Relaxed crystal structures

Sr2Bi2O2Te3 (C2/m), relaxed in HSE06+D3:
{"group": "C2/m", "cell": {"a": 13.866, "b": 4.206, "c": 9.486, "beta": 120.77}, "sites": [["Sr", "4i", 0.1192, 0, 0.4095], ["Bi", "4i", 0.3089, 0, 0.8621], ["O", "4i", 0.3118, 0, 0.6433], ["Te", "2a", 0, 0, 0], ["Te", "4i", 0.3763, 0, 0.2786]]}

Ba2Bi2O2Te3 (C2/m), relaxed in HSE06+D3:
{"group": "C2/m", "cell": {"a": 14.222, "b": 4.312, "c": 9.763, "beta": 121.27}, "sites": [["Ba", "4i", 0.1114, 0, 0.4083], ["Bi", "4i", 0.3135, 0, 0.8641], ["O", "4i", 0.3128, 0, 0.6491], ["Te", "2a", 0, 0, 0], ["Te", "4i", 0.3654, 0, 0.2623]]}

MgTeO4 (P2/c), relaxed in HSE06+D3:
{"group": "P2/c", "cell": {"a": 4.643, "b": 5.544, "c": 4.988, "beta": 92.91}, "sites": [["Mg", "2e", 0, 0.1526, 0.25], ["Te", "2f", 0.5, 0.6661, 0.25], ["O", "4g", 0.2404, 0.1226, 0.5943], ["O", "4g", 0.2818, 0.3955, 0.0671]]}

MgTeO4 (P21/c), relaxed in HSE06+D3:
{"group": "P2_1/c", "cell": {"a": 6.115, "b": 4.628, "c": 5.506, "beta": 123.49}, "sites": [["Te", "2a", 0, 0, 0], ["Mg", "2b", 0.5, 0, 0], ["O", "4e", 0.1455, 0.2794, 0.3182], ["O", "4e", 0.6788, 0.3203, 0.3121]]}

Ho2O2Te (I4/mmm), relaxed in HSE06+D3:
{"group": "I4/mmm", "cell": {"a": 3.845, "c": 12.134}, "sites": [["Ho", "4e", 0, 0, 0.3384], ["O", "4d", 0, 0.5, 0.25], ["Te", "2a", 0, 0, 0]]}

ZrOTe (P4/nmm), relaxed in HSE06+D3:
{"group": "P4/nmm", "origin": 2, "cell": {"a": 3.6, "c": 8.536}, "sites": [["Zr", "2c", 0.25, 0.25, 0.1398], ["O", "2a", 0.75, 0.25, 0], ["Te", "2c", 0.25, 0.25, 0.6693]]}

SrZnOTe (P63mc), relaxed in HSE06+D3:
{"group": "P6_3mc", "cell": {"a": 4.128, "c": 12.148}, "sites": [["Sr", "2b", "1/3", "2/3", 0], ["Zn", "2a", 0, 0, 0.2013], ["O", "2a", 0, 0, 0.0462], ["Te", "2b", "1/3", "2/3", 0.292]]}
